Relaxed point defects in Mg2Ge2As3P (C2)

Each is one defect in a periodic cell, named by the atoms that it adds and removes. Nearby atoms may have rearranged, and its site needn't be the most stable one. Unless it was free, the lattice is the bulk crystal's, which may come from another functional.

One P vacancy (As18Ge12Mg12P5, charge +3), relaxed in r2SCAN:
47
Lattice="-3.4533 8.8984 -5.2076 3.4533 8.8984 5.2076 5.5047 0 -10.4165" pbc="T T T"
As 3.179 7.361 -11.831
As 3.199 13.3 -11.793
Mg 1.209 8.626 -10.834
As 5.49 4.244 -10.402
Mg 3.637 5.959 -9.652
Mg 3.708 11.844 -9.692
As 1.655 10.386 -9.036
Ge 6.466 3.129 -8.578
Ge 6.022 8.833 -8.392
Ge 6.02 14.724 -8.406
P 4.131 7.601 -7.815
P 4.132 13.488 -7.814
Ge 2.242 8.833 -7.234
Ge 2.244 14.724 -7.221
Ge 1.792 3.132 -7.048
As 0.421 7.335 -6.684
As 6.611 10.385 -6.591
Mg 4.626 5.96 -5.977
Mg -1.524 8.869 -5.989
Mg 4.558 11.845 -5.937
As 2.671 10.183 -5.257
As 2.774 4.246 -5.225
As 2.63 16.057 -5.23
Mg 7.055 8.622 -4.795
Mg 0.865 5.975 -4.509
Mg 0.837 11.89 -4.546
As 5.084 7.358 -3.797
As -1.106 10.209 -3.78
As 5.064 13.301 -3.836
As -1.06 4.4 -3.745
Ge 3.191 8.818 -3.33
Ge 3.176 14.75 -3.261
Ge 3.207 2.878 -3.243
P 1.378 1.605 -2.605
P 1.379 7.548 -2.605
P 1.377 13.424 -2.604
Ge -0.449 2.88 -1.968
Ge -0.433 8.82 -1.882
Ge -0.421 14.752 -1.949
As 3.819 4.399 -1.468
As 3.865 10.206 -1.431
Mg 1.892 5.972 -0.703
Mg 1.923 11.89 -0.665
As 0.09 10.181 0.045
As 0.131 16.057 0.02
Mg 4.283 8.868 0.779
As 2.337 7.335 1.47

One P vacancy (As18Ge12Mg12P5, charge -3), relaxed in r2SCAN:
47
Lattice="-3.4533 8.8984 -5.2076 3.4533 8.8984 5.2076 5.5047 0 -10.4165" pbc="T T T"
As 3.194 13.303 -11.896
As 3.184 7.369 -11.76
Mg 1.14 9.084 -11.581
As 5.458 10.143 -10.351
As 5.455 16.268 -10.351
As 5.544 4.077 -10.267
Mg 3.66 5.822 -9.694
Mg 3.587 11.94 -9.727
As 1.602 10.314 -9.151
Ge 6 8.823 -8.35
Ge 6.003 14.84 -8.441
Ge 5.881 2.529 -8.236
P 4.131 7.502 -7.814
P 4.131 13.546 -7.814
Ge 2.382 2.532 -7.392
Ge 2.264 8.823 -7.276
Ge 2.26 14.84 -7.187
As 0.393 7.397 -6.648
As 0.434 13.283 -6.633
As 6.661 10.316 -6.476
Mg 4.603 5.822 -5.933
Mg 4.675 11.94 -5.901
Mg -1.531 8.959 -5.845
As 2.718 4.08 -5.36
As 2.804 10.144 -5.276
As 2.809 16.269 -5.276
Mg 0.903 5.844 -4.585
Mg 0.985 11.866 -4.492
Mg 7.125 9.086 -4.05
As 5.079 7.37 -3.867
As -0.944 10.336 -3.719
As 5.068 13.303 -3.733
Ge 3.231 2.903 -3.29
Ge 3.187 8.762 -3.26
Ge 3.227 14.821 -3.305
P 1.38 1.614 -2.605
P 1.379 7.421 -2.605
P 1.378 13.532 -2.605
Ge -0.429 8.762 -1.952
Ge -0.472 2.905 -1.922
Ge -0.47 14.823 -1.906
As 3.704 10.337 -1.494
Mg 1.774 11.864 -0.719
Mg 1.856 5.843 -0.625
Mg 4.292 8.962 0.634
As 2.367 7.398 1.435
As 2.325 13.283 1.42

One P vacancy (As18Ge12Mg12P5, charge +1), loosely relaxed in r2SCAN:
47
Lattice="-3.4533 8.8984 -5.2076 3.4533 8.8984 5.2076 5.5047 0 -10.4165" pbc="T T T"
As 3.078 7.438 -11.866
As 3.095 13.238 -11.857
Mg 1.077 8.966 -11.142
As 5.489 4.198 -10.375
Mg 3.614 5.96 -9.729
Mg 3.658 11.876 -9.723
As 1.646 10.364 -9.027
Ge 5.904 2.769 -8.438
Ge 6.006 8.83 -8.416
Ge 5.986 14.757 -8.438
P 4.133 7.562 -7.814
P 4.133 13.473 -7.813
Ge 2.342 2.784 -7.184
Ge 2.261 8.83 -7.215
Ge 2.278 14.757 -7.191
As 0.389 13.311 -6.654
As 0.423 7.343 -6.646
As 6.618 10.363 -6.603
Mg 4.654 5.963 -5.898
Mg -1.568 8.869 -5.94
Mg 4.606 11.874 -5.904
As 2.775 4.203 -5.248
As 2.716 10.175 -5.216
As 2.764 16.068 -5.202
Mg 0.891 5.923 -4.523
Mg 7.191 8.963 -4.492
Mg 0.848 11.886 -4.522
As -1.083 4.412 -3.764
As 5.188 7.441 -3.761
As -1.1 10.284 -3.8
As 5.163 13.243 -3.772
Ge 3.227 2.904 -3.245
Ge 3.225 8.817 -3.239
Ge 3.265 14.718 -3.218
P 1.379 1.609 -2.606
P 1.38 7.503 -2.606
P 1.379 13.455 -2.608
Ge -0.468 2.904 -1.964
Ge -0.465 8.817 -1.974
Ge -0.51 14.711 -1.993
As 3.857 10.282 -1.411
Mg 1.866 5.92 -0.688
Mg 1.91 11.89 -0.69
As 0.044 10.176 0.004
As -0.003 16.066 -0.012
Mg 4.326 8.867 0.73
As 2.337 7.34 1.435

One P vacancy (As18Ge12Mg12P5, charge -1), loosely relaxed in r2SCAN:
47
Lattice="-3.4533 8.8984 -5.2076 3.4533 8.8984 5.2076 5.5047 0 -10.4165" pbc="T T T"
As 3.07 7.459 -11.851
As 3.119 13.222 -11.909
Mg 1.073 9.158 -11.336
As 5.45 10.145 -10.397
As 5.464 16.164 -10.39
As 5.512 4.128 -10.328
Mg 3.624 5.894 -9.734
Mg 3.605 11.902 -9.73
As 1.629 10.35 -9.047
Ge 5.933 2.53 -8.393
Ge 5.984 8.816 -8.406
Ge 5.979 14.794 -8.443
P 4.132 7.511 -7.814
P 4.131 13.493 -7.814
Ge 2.327 2.531 -7.227
Ge 2.281 8.817 -7.227
Ge 2.285 14.793 -7.181
As 0.424 7.371 -6.638
As 6.632 10.35 -6.585
As 0.426 13.309 -6.632
Mg 4.639 5.891 -5.897
Mg -1.536 8.91 -5.894
Mg 4.657 11.901 -5.898
As 2.751 4.129 -5.294
As 2.813 10.143 -5.232
As 2.807 16.166 -5.239
Mg 0.907 5.861 -4.557
Mg 1.008 11.896 -4.503
Mg 7.182 9.135 -4.313
As 5.186 7.453 -3.775
As -0.912 10.336 -3.803
As 5.149 13.221 -3.72
Ge 3.23 2.911 -3.247
Ge 3.203 8.79 -3.207
Ge 3.298 14.764 -3.245
P 1.38 1.617 -2.605
P 1.378 7.441 -2.605
P 1.381 13.553 -2.606
Ge -0.47 2.911 -1.96
Ge -0.447 8.79 -2.003
Ge -0.535 14.764 -1.966
As 3.668 10.334 -1.405
Mg 1.85 5.861 -0.653
Mg 1.751 11.898 -0.707
Mg 4.298 8.908 0.684
As 2.337 7.371 1.427
As 2.331 13.308 1.426

One P vacancy (As18Ge12Mg12P5, charge +2, atomic moments summing to 0.4 μB), relaxed in r2SCAN:
47
Lattice="-3.4533 8.8984 -5.2076 3.4533 8.8984 5.2076 5.5047 0 -10.4165" pbc="T T T"
As 3.138 7.394 -11.851
As 3.169 13.282 -11.83
Mg 1.17 8.744 -10.929
As 5.49 4.234 -10.404
Mg 3.616 5.955 -9.692
Mg 3.686 11.863 -9.714
As 1.664 10.38 -9.022
Ge 6.179 2.957 -8.502
Ge 6.016 8.821 -8.404
Ge 6.006 14.733 -8.42
P 4.133 7.574 -7.814
P 4.131 13.481 -7.814
Ge 2.247 8.819 -7.225
Ge 2.256 14.732 -7.208
Ge 2.091 2.954 -7.127
As 0.414 7.335 -6.656
As 6.598 10.38 -6.605
Mg -1.544 8.877 -5.963
Mg 4.646 5.954 -5.935
Mg 4.575 11.863 -5.913
As 2.771 4.235 -5.225
As 2.702 10.16 -5.239
As 2.677 16.061 -5.22
Mg 7.091 8.744 -4.698
Mg 0.874 5.952 -4.504
Mg 0.869 11.894 -4.531
As -1.074 4.4 -3.763
As 5.125 7.393 -3.776
As -1.074 10.265 -3.804
As 5.095 13.281 -3.797
Ge 3.217 8.829 -3.271
Ge 3.224 2.892 -3.243
Ge 3.218 14.745 -3.243
P 1.38 1.618 -2.606
P 1.381 7.544 -2.606
P 1.38 13.453 -2.606
Ge -0.466 2.89 -1.969
Ge -0.458 14.745 -1.968
Ge -0.457 8.826 -1.94
As 3.831 4.4 -1.447
As 3.834 10.266 -1.407
Mg 1.884 5.952 -0.707
Mg 1.889 11.894 -0.68
As 0.055 10.161 0.026
As 0.081 16.062 0.008
Mg 4.302 8.877 0.751
As 2.343 7.335 1.445

One P vacancy (As18Ge12Mg12P5, charge -2, atomic moments summing to 0.4 μB), relaxed in r2SCAN:
47
Lattice="-3.4533 8.8984 -5.2076 3.4533 8.8984 5.2076 5.5047 0 -10.4165" pbc="T T T"
As 3.162 13.274 -11.894
As 3.138 7.405 -11.799
Mg 1.109 9.121 -11.501
As 5.457 10.145 -10.37
As 5.463 16.212 -10.369
As 5.533 4.102 -10.296
Mg 3.648 5.858 -9.713
Mg 3.592 11.916 -9.727
As 1.607 10.323 -9.119
Ge 5.993 8.82 -8.371
Ge 5.992 14.814 -8.439
Ge 5.908 2.546 -8.296
P 4.13 7.51 -7.813
P 4.131 13.514 -7.814
Ge 2.356 2.546 -7.326
Ge 2.269 8.823 -7.259
Ge 2.27 14.815 -7.187
As 0.41 7.383 -6.644
As 0.432 13.293 -6.637
As 6.654 10.321 -6.512
Mg 4.614 5.856 -5.915
Mg -1.533 8.936 -5.866
Mg 4.671 11.915 -5.901
As 2.727 4.105 -5.329
As 2.806 10.145 -5.256
As 2.806 16.215 -5.26
Mg 0.901 5.852 -4.568
Mg 0.994 11.882 -4.496
Mg 7.153 9.107 -4.14
As 5.122 7.402 -3.828
As -0.932 10.34 -3.755
As 5.104 13.272 -3.733
Ge 3.231 2.905 -3.274
Ge 3.262 14.799 -3.28
Ge 3.194 8.774 -3.236
P 1.38 1.613 -2.605
P 1.378 7.431 -2.605
P 1.381 13.552 -2.606
Ge -0.437 8.775 -1.974
Ge -0.472 2.902 -1.936
Ge -0.501 14.8 -1.933
As 3.69 10.339 -1.456
Mg 1.765 11.882 -0.714
Mg 1.855 5.85 -0.642
Mg 4.295 8.935 0.655
As 2.351 7.383 1.431
As 2.326 13.292 1.428

One As vacancy (As17Ge12Mg12P6, charge +3), relaxed in r2SCAN:
47
Lattice="-3.4533 8.8984 -5.2076 3.4533 8.8984 5.2076 5.5047 0 -10.4165" pbc="T T T"
As 3.172 7.294 -11.839
Mg 1.185 8.762 -11.094
As 5.467 4.203 -10.463
As 5.525 16.193 -10.322
Mg 3.609 5.899 -9.689
Mg 3.604 11.646 -9.494
As 1.582 10.212 -8.982
Ge 5.809 2.504 -8.832
Ge 6.06 14.704 -8.451
Ge 5.962 8.884 -8.428
P 4.111 13.502 -7.921
P 4.142 7.546 -7.845
P 4.122 1.604 -7.679
Ge 2.219 2.923 -7.205
Ge 2.267 14.748 -7.195
Ge 2.264 8.788 -7.141
As 0.414 13.268 -6.695
As 0.437 7.31 -6.579
As 6.582 10.37 -6.635
Mg 4.557 11.885 -5.973
Mg -1.46 8.962 -5.936
Mg 4.443 6.153 -5.795
As 2.87 4.205 -5.238
As 2.723 10.176 -5.197
As 2.719 16.064 -5.206
Mg 0.981 5.893 -4.465
Mg 7.054 8.974 -4.497
Mg 0.893 11.939 -4.542
As 5.076 13.278 -3.827
As 5.13 7.443 -3.717
As -1.043 10.355 -3.708
Ge 3.234 2.84 -3.256
Ge 3.224 8.867 -3.212
Ge 3.277 14.775 -3.226
P 1.36 1.59 -2.632
P 1.408 7.539 -2.575
P 1.36 13.532 -2.597
Ge -0.503 2.863 -2.047
Ge -0.113 15.166 -2.002
Ge -0.48 8.747 -1.942
As 3.835 10.362 -1.409
Mg 1.905 5.857 -0.743
Mg 1.863 11.885 -0.72
As -0.004 10.187 -0.041
Mg 4.318 8.874 0.67
As 2.252 7.328 1.413
As 2.41 13.287 1.375

One As vacancy (As17Ge12Mg12P6, charge -3), relaxed in r2SCAN:
47
Lattice="-3.4533 8.8984 -5.2076 3.4533 8.8984 5.2076 5.5047 0 -10.4165" pbc="T T T"
As 3.237 7.19 -11.757
As 3.194 13.282 -11.736
Mg 1.274 8.853 -11.183
Mg 3.99 5.635 -9.683
Mg 3.698 11.821 -9.672
As 1.773 4.368 -8.996
As 1.662 10.315 -9.042
Ge 5.825 3.333 -8.637
Ge 6.001 14.744 -8.481
Ge 6.007 8.777 -8.392
P 4.087 7.456 -7.853
P 4.217 1.688 -7.81
P 4.121 13.481 -7.787
Ge 2.297 2.834 -7.166
Ge 2.281 8.791 -7.221
Ge 2.225 14.752 -7.154
As 0.373 7.398 -6.657
As 6.761 10.457 -6.671
Mg 4.665 5.926 -5.884
Mg -1.584 9.025 -5.902
Mg 4.69 11.821 -5.907
As 2.752 4.233 -5.214
As 2.752 10.148 -5.212
As 2.754 16.161 -5.215
Mg 0.84 5.926 -4.542
Mg 7.093 9.024 -4.522
Mg 0.812 11.818 -4.516
As 5.134 7.399 -3.771
As -1.259 10.458 -3.751
Ge 3.209 2.834 -3.263
Ge 3.281 14.751 -3.275
Ge 3.225 8.79 -3.204
P 1.292 1.682 -2.621
P 1.423 7.45 -2.57
P 1.383 13.483 -2.64
Ge -0.498 8.773 -2.035
Ge -0.495 14.745 -1.943
Ge -0.319 3.322 -1.796
As 3.734 4.364 -1.429
As 3.843 10.316 -1.385
Mg 1.806 11.822 -0.757
Mg 1.517 5.628 -0.739
As 0 10.064 -0.006
As 0.002 16.171 -0.004
Mg 4.232 8.849 0.751
As 2.269 7.19 1.332
As 2.311 13.28 1.308

One As vacancy (As17Ge12Mg12P6, charge +1), loosely relaxed in r2SCAN:
47
Lattice="-3.4533 8.8984 -5.2076 3.4533 8.8984 5.2076 5.5047 0 -10.4165" pbc="T T T"
As 3.136 7.327 -11.846
Mg 1.133 8.856 -11.168
As 5.513 16.146 -10.356
As 5.559 4.225 -10.29
Mg 3.514 11.786 -9.838
Mg 3.632 5.89 -9.737
As 1.617 10.238 -9.007
Ge 5.969 8.896 -8.433
Ge 6.046 14.7 -8.449
Ge 6.002 3.081 -8.076
P 4.094 13.443 -7.981
P 4.13 1.637 -7.788
P 4.176 7.511 -7.838
Ge 2.262 2.854 -7.183
Ge 2.282 8.761 -7.172
Ge 2.263 14.722 -7.232
As 0.387 7.336 -6.62
As 6.595 10.363 -6.603
As 0.404 13.266 -6.65
Mg 4.718 5.889 -5.957
Mg 4.555 11.873 -5.989
Mg -1.517 8.988 -5.895
As 2.861 4.213 -5.235
As 2.71 10.161 -5.231
As 2.73 16.051 -5.239
Mg 0.96 5.903 -4.513
Mg 7.084 8.969 -4.473
Mg 0.796 11.828 -4.494
As -1.026 4.364 -3.76
As 5.134 7.352 -3.824
As 5.082 13.254 -3.805
As -1.221 10.386 -3.688
Ge 3.236 8.813 -3.273
Ge 3.25 2.849 -3.236
Ge 3.256 14.751 -3.25
P 1.359 1.606 -2.622
P 1.38 7.544 -2.623
P 1.351 13.476 -2.601
Ge -0.503 8.797 -2.006
Ge -0.259 15.01 -2.004
Ge -0.459 2.901 -1.884
As 3.835 10.302 -1.439
Mg 1.849 5.889 -0.758
Mg 1.882 11.851 -0.687
As -0.029 10.181 -0.053
Mg 4.353 8.883 0.679
As 2.29 7.369 1.387

One As vacancy (As17Ge12Mg12P6, charge -1), relaxed in r2SCAN:
47
Lattice="-3.4533 8.8984 -5.2076 3.4533 8.8984 5.2076 5.5047 0 -10.4165" pbc="T T T"
As 3.265 7.209 -11.758
As 3.233 13.25 -11.709
Mg 1.27 8.853 -11.144
Mg 3.914 5.715 -9.613
Mg 3.694 11.85 -9.615
As 1.745 4.35 -8.999
As 1.691 10.306 -9.006
Ge 5.865 3.238 -8.554
Ge 6.002 14.744 -8.479
Ge 6.04 8.841 -8.418
P 4.206 1.659 -7.777
P 4.188 7.518 -7.792
P 4.116 13.503 -7.744
Ge 2.288 2.821 -7.158
Ge 2.282 8.777 -7.198
Ge 2.213 14.759 -7.151
As 0.377 7.376 -6.654
As 6.758 10.433 -6.656
Mg 4.703 5.898 -5.871
Mg -1.594 8.994 -5.928
Mg 4.678 11.811 -5.916
As 2.753 4.225 -5.213
As 2.753 10.135 -5.215
As 2.753 16.137 -5.213
Mg 0.802 5.898 -4.556
Mg 7.099 8.994 -4.499
Mg 0.827 11.81 -4.511
As 5.129 7.376 -3.773
As -1.254 10.434 -3.771
Ge 3.218 2.821 -3.267
Ge 3.294 14.758 -3.276
Ge 3.224 8.779 -3.23
P 1.39 13.502 -2.683
P 1.299 1.66 -2.649
P 1.317 7.521 -2.638
Ge -0.537 8.842 -2.008
Ge -0.361 3.238 -1.871
Ge -0.495 14.744 -1.949
As 3.762 4.35 -1.427
As 3.815 10.306 -1.421
Mg 1.601 5.725 -0.817
Mg 1.813 11.85 -0.811
As 0.001 10.14 -0.005
As 0 16.164 -0.006
Mg 4.237 8.854 0.718
As 2.241 7.211 1.333
As 2.273 13.25 1.284

One As vacancy (As17Ge12Mg12P6, charge +2, atomic moments summing to 0.5 μB), loosely relaxed in r2SCAN:
47
Lattice="-3.4533 8.8984 -5.2076 3.4533 8.8984 5.2076 5.5047 0 -10.4165" pbc="T T T"
As 3.171 7.317 -11.828
Mg 1.183 8.805 -11.082
As 5.463 4.225 -10.458
Mg 3.589 5.912 -9.685
Mg 3.647 11.712 -9.53
As 1.619 10.258 -8.976
Ge 5.833 2.557 -8.805
Ge 5.991 8.849 -8.46
Ge 6.037 14.759 -8.465
P 4.129 13.513 -7.879
P 4.157 7.543 -7.833
P 4.123 1.613 -7.713
Ge 2.232 2.937 -7.195
Ge 2.272 14.763 -7.175
Ge 2.265 8.777 -7.146
As 0.406 13.301 -6.665
As 0.399 7.319 -6.599
As 6.594 10.351 -6.646
Mg -1.528 8.932 -5.983
Mg 4.594 11.881 -5.955
Mg 4.658 6.089 -5.852
As 2.914 4.248 -5.248
As 2.737 10.178 -5.214
As 2.726 16.076 -5.184
Mg 0.981 5.918 -4.487
Mg 7.128 8.936 -4.514
Mg 0.898 11.923 -4.522
As -1.056 4.417 -3.827
As -1.069 10.335 -3.763
As 5.054 13.293 -3.808
As 5.161 7.433 -3.731
Ge 3.259 2.887 -3.248
Ge 3.249 8.872 -3.228
Ge 3.191 14.742 -3.205
P 1.374 1.634 -2.64
P 1.414 7.557 -2.593
P 1.296 13.499 -2.586
Ge -0.507 2.882 -2.051
Ge -0.482 8.767 -1.96
Ge -0.564 14.782 -1.886
As 3.871 10.341 -1.398
Mg 1.891 5.925 -0.699
Mg 1.888 11.885 -0.737
As 0.009 10.193 -0.05
As 0.047 16.145 0.023
Mg 4.313 8.872 0.71
As 2.309 7.334 1.452

One Mg vacancy (As18Ge12Mg11P6, charge -2), relaxed in r2SCAN:
47
Lattice="-3.4533 8.8984 -5.2076 3.4533 8.8984 5.2076 5.5047 0 -10.4165" pbc="T T T"
As 2.881 7.527 -11.856
As 3.15 13.308 -11.854
As 5.46 4.286 -10.433
As 5.475 10.158 -10.422
As 5.522 16.077 -10.387
Mg 3.531 6.03 -9.81
Mg 3.488 11.762 -9.747
As 1.495 10.143 -9.199
Ge 5.929 2.903 -8.455
Ge 6.015 8.818 -8.443
Ge 5.989 14.742 -8.379
P 4.096 13.425 -7.872
P 4.124 7.552 -7.829
P 4.215 1.589 -7.621
Ge 2.333 2.887 -7.206
Ge 2.242 8.872 -7.249
Ge 2.295 14.749 -7.116
As 0.424 7.348 -6.622
As 6.634 10.291 -6.575
As 0.399 13.293 -6.624
Mg 4.617 5.942 -5.914
Mg -1.56 8.896 -5.902
Mg 4.638 11.865 -5.924
As 3.038 16.157 -5.263
As 2.736 4.244 -5.193
As 2.759 10.16 -5.215
Mg 0.868 5.93 -4.479
Mg 0.883 11.86 -4.497
Mg 7.159 8.921 -4.342
As 5.141 7.349 -3.769
As -1.115 10.356 -3.777
As 5.096 13.304 -3.782
Ge 3.219 14.779 -3.27
Ge 3.298 2.858 -3.245
Ge 3.266 8.818 -3.221
P 1.392 1.627 -2.599
P 1.365 7.571 -2.6
P 1.377 13.479 -2.592
Ge -0.487 2.881 -1.966
Ge -0.577 8.765 -1.97
Ge -0.484 14.77 -1.973
As 3.891 10.336 -1.406
Mg 1.873 5.937 -0.712
Mg 1.869 11.831 -0.709
Mg 4.528 8.864 0.674
As 2.427 7.393 1.397
As 2.339 13.273 1.417

One Mg vacancy (As18Ge12Mg11P6, charge -1, atomic moments summing to 0.5 μB), loosely relaxed in r2SCAN:
47
Lattice="-3.4533 8.8984 -5.2076 3.4533 8.8984 5.2076 5.5047 0 -10.4165" pbc="T T T"
As 3.154 13.315 -11.856
As 2.889 7.41 -11.812
As 5.472 10.173 -10.415
As 5.501 16.083 -10.394
Mg 3.48 11.762 -9.76
Mg 3.579 5.988 -9.741
As 1.498 10.118 -9.215
Ge 5.922 2.918 -8.455
Ge 6.038 8.828 -8.446
Ge 5.961 14.717 -8.414
P 4.089 13.4 -7.873
P 4.146 7.57 -7.817
P 4.22 1.583 -7.626
Ge 2.335 2.876 -7.185
Ge 2.252 8.876 -7.246
Ge 2.297 14.737 -7.154
As 0.43 7.353 -6.627
As 6.646 10.293 -6.581
As 0.403 13.292 -6.615
Mg 4.623 5.948 -5.917
Mg -1.564 8.894 -5.907
Mg 4.64 11.846 -5.921
As 3.002 16.141 -5.268
As 2.739 4.249 -5.192
As 2.757 10.152 -5.209
Mg 0.866 5.939 -4.482
Mg 0.884 11.848 -4.499
Mg 7.135 8.932 -4.347
As 5.111 7.356 -3.768
As -1.138 10.358 -3.781
As 5.126 13.275 -3.781
Ge 3.324 2.868 -3.253
Ge 3.272 14.765 -3.258
Ge 3.23 8.821 -3.204
P 1.414 1.649 -2.586
P 1.306 7.579 -2.589
P 1.385 13.496 -2.624
Ge -0.485 2.889 -1.97
Ge -0.624 8.816 -1.953
Ge -0.476 14.776 -1.983
As 3.877 10.345 -1.4
Mg 1.88 5.947 -0.724
Mg 1.863 11.861 -0.724
As -0.018 4.286 -0.029
Mg 4.514 8.925 0.688
As 2.448 7.391 1.384
As 2.346 13.283 1.417

One Ge vacancy (As18Ge11Mg12P6, charge -4), relaxed in r2SCAN:
47
Lattice="-3.4533 8.8984 -5.2076 3.4533 8.8984 5.2076 5.5047 0 -10.4165" pbc="T T T"
As 3.2 7.294 -11.771
Mg 1.191 8.938 -11.243
As 5.379 10.104 -10.466
Mg 3.556 11.99 -9.933
Mg 3.861 5.757 -9.696
As 1.703 4.375 -8.95
As 1.67 10.348 -9.047
Ge 5.997 8.867 -8.442
Ge 6.002 14.782 -8.445
P 4.131 13.457 -7.853
P 4.151 7.532 -7.801
P 4.216 1.783 -7.747
Ge 2.267 2.739 -7.154
Ge 2.285 8.832 -7.211
Ge 2.275 14.746 -7.2
As 6.573 4.348 -6.94
As 0.383 7.393 -6.648
As 6.671 10.37 -6.623
As 0.415 13.278 -6.588
Mg 4.75 5.844 -5.932
Mg 4.659 11.867 -5.903
Mg -1.486 9.06 -5.793
As 2.724 4.234 -5.225
As 2.746 10.171 -5.198
As 2.785 16.106 -5.222
Mg 0.848 5.919 -4.518
Mg 7.177 9.06 -4.359
Mg 0.7 11.75 -4.43
As 5.158 7.377 -3.825
As -1.336 10.407 -3.618
Ge 3.238 2.903 -3.241
Ge 3.244 8.776 -3.226
Ge 3.244 14.723 -3.243
P 1.295 13.553 -2.651
P 1.368 1.636 -2.626
P 1.441 7.44 -2.569
Ge -0.473 8.77 -2.129
Ge -0.431 3.039 -1.939
Ge -0.602 14.799 -1.859
As 3.693 10.342 -1.404
Mg 1.673 11.859 -0.789
Mg 1.79 5.841 -0.617
As 0.069 16.217 0.037
As 0.185 3.987 0.173
Mg 4.328 8.914 0.685
As 2.294 13.272 1.312
As 2.37 7.402 1.449

One Ge vacancy (As18Ge11Mg12P6, charge -3, atomic moments summing to 0.5 μB), loosely relaxed in r2SCAN:
47
Lattice="-3.4533 8.8984 -5.2076 3.4533 8.8984 5.2076 5.5047 0 -10.4165" pbc="T T T"
As 3.215 13.068 -12.15
As 3.173 7.345 -11.781
Mg 1.139 8.942 -11.225
As 5.44 10.121 -10.387
As 5.517 16.184 -10.39
Mg 3.601 11.937 -9.834
Mg 3.84 5.777 -9.737
As 1.67 10.329 -9.027
As 1.714 4.385 -8.943
Ge 6.012 8.824 -8.4
Ge 6.011 14.795 -8.444
P 4.206 1.76 -7.757
P 4.153 7.5 -7.805
P 4.14 13.483 -7.835
Ge 2.271 2.735 -7.163
Ge 2.282 8.811 -7.198
Ge 2.266 14.759 -7.211
As 0.363 7.416 -6.619
As 6.666 10.368 -6.617
As 0.392 13.313 -6.611
Mg 4.743 5.76 -5.988
Mg 4.657 11.879 -5.898
Mg -1.581 9.068 -5.795
As 2.735 4.21 -5.225
As 2.737 10.176 -5.214
As 2.762 16.101 -5.219
Mg 0.865 5.924 -4.518
Mg 0.772 11.835 -4.462
Mg 7.122 9.043 -4.362
As 5.127 7.338 -3.873
As -1.309 10.556 -3.599
Ge 3.243 2.891 -3.228
Ge 3.238 8.787 -3.248
Ge 3.275 14.75 -3.237
P 1.356 1.641 -2.62
P 1.379 7.524 -2.609
P 1.37 13.537 -2.635
Ge -0.448 3.04 -1.954
Ge -0.501 8.863 -2.04
Ge -0.537 14.731 -1.906
As 3.721 10.317 -1.409
Mg 1.733 11.852 -0.766
Mg 1.745 5.876 -0.685
As 0.171 4.012 0.123
Mg 4.315 8.894 0.701
As 2.306 13.288 1.318
As 2.363 7.354 1.438

One interstitial P atom (As18Ge12Mg12P7, charge +1), relaxed in r2SCAN:
49
Lattice="-3.4533 8.8984 -5.2076 3.4533 8.8984 5.2076 5.5047 0 -10.4165" pbc="T T T"
P 2.293 10.733 -12.617
As 3.127 7.302 -11.798
As 3.432 13.68 -11.725
Mg 1.044 8.675 -11.008
As 5.504 10.125 -10.399
Mg 3.509 11.753 -9.934
Mg 3.617 5.962 -9.634
As 1.592 10.25 -9.004
Ge 6.415 3.681 -8.546
Ge 6.024 8.845 -8.411
Ge 6.018 14.69 -8.413
P 4.092 13.412 -7.96
P 3.763 1.115 -7.812
P 4.164 7.58 -7.768
Ge 2.2 2.744 -7.223
Ge 2.259 8.795 -7.182
Ge 2.267 14.679 -7.229
As 0.453 7.266 -6.663
As 0.415 13.23 -6.662
As 6.567 10.342 -6.579
Mg 4.492 11.845 -5.982
Mg 4.58 5.893 -5.948
Mg -1.381 8.938 -5.922
As 2.806 4.113 -5.296
As 2.572 10.184 -5.193
As 2.654 15.94 -5.183
Mg 7.018 8.641 -4.682
Mg 0.933 5.82 -4.544
Mg 0.699 11.91 -4.422
As 4.996 7.262 -3.82
As 5.158 13.198 -3.842
As -1.354 10.233 -3.591
Ge 3.227 2.846 -3.253
Ge 3.197 8.808 -3.279
Ge 3.288 14.628 -3.251
P 1.38 7.488 -2.671
P 1.39 1.583 -2.578
P 1.394 13.473 -2.542
Ge -0.483 2.843 -1.957
Ge -0.431 8.69 -1.874
Ge -0.221 15.029 -1.914
As 3.75 10.289 -1.446
Mg 2.067 6.046 -0.748
Mg 1.825 11.838 -0.667
As 0.066 4.469 -0.19
As 0.243 16.22 0.122
Mg 4.385 8.933 0.67
As 2.418 7.456 1.425
As 2.379 13.242 1.442

One interstitial P atom (As18Ge12Mg12P7, charge +3), relaxed in r2SCAN:
49
Lattice="-3.4533 8.8984 -5.2076 3.4533 8.8984 5.2076 5.5047 0 -10.4165" pbc="T T T"
As 3.219 7.221 -11.908
Mg 2.317 9.568 -11.374
As 5.322 9.999 -10.46
As 5.401 4.356 -10.439
Mg 3.696 11.935 -9.742
Mg 3.503 6.028 -9.594
P 1.095 7.893 -9.279
As 1.573 10.269 -8.864
Ge 5.935 2.941 -8.553
Ge 5.976 14.696 -8.536
Ge 6.021 8.784 -8.434
P 4.166 1.609 -7.81
P 4.156 13.438 -7.787
P 4.218 7.525 -7.672
Ge 2.355 14.777 -7.206
Ge 2.279 2.794 -7.103
As 0.334 7.543 -7.071
Ge 2.536 8.912 -6.932
As 6.547 4.353 -6.683
As 6.666 10.327 -6.672
As 0.471 13.339 -6.595
Mg -1.69 8.922 -5.951
Mg 4.737 11.847 -5.908
Mg 4.674 5.878 -5.809
As 2.746 4.242 -5.224
As 2.838 10.264 -5.019
As 2.546 15.92 -4.957
Mg 0.816 5.898 -4.637
Mg 7.162 8.918 -4.521
Mg 0.786 11.8 -4.523
As 5.205 7.385 -3.774
As -1.181 10.277 -3.829
As 5.125 13.184 -3.706
Ge 3.15 2.993 -3.188
Ge 3.327 8.776 -3.168
Ge 3.097 14.328 -3.11
P 1.42 7.489 -2.759
P 1.344 1.725 -2.54
P 1.187 13.261 -2.502
Ge -0.446 8.699 -2.105
Ge -0.522 2.995 -1.994
Ge -0.564 14.719 -1.988
As 3.856 10.258 -1.339
Mg 1.845 5.923 -0.782
Mg 1.755 11.654 -0.651
As -0.005 16.06 -0.056
Mg 4.279 8.97 0.851
As 2.314 13.259 1.309
As 2.349 7.32 1.378
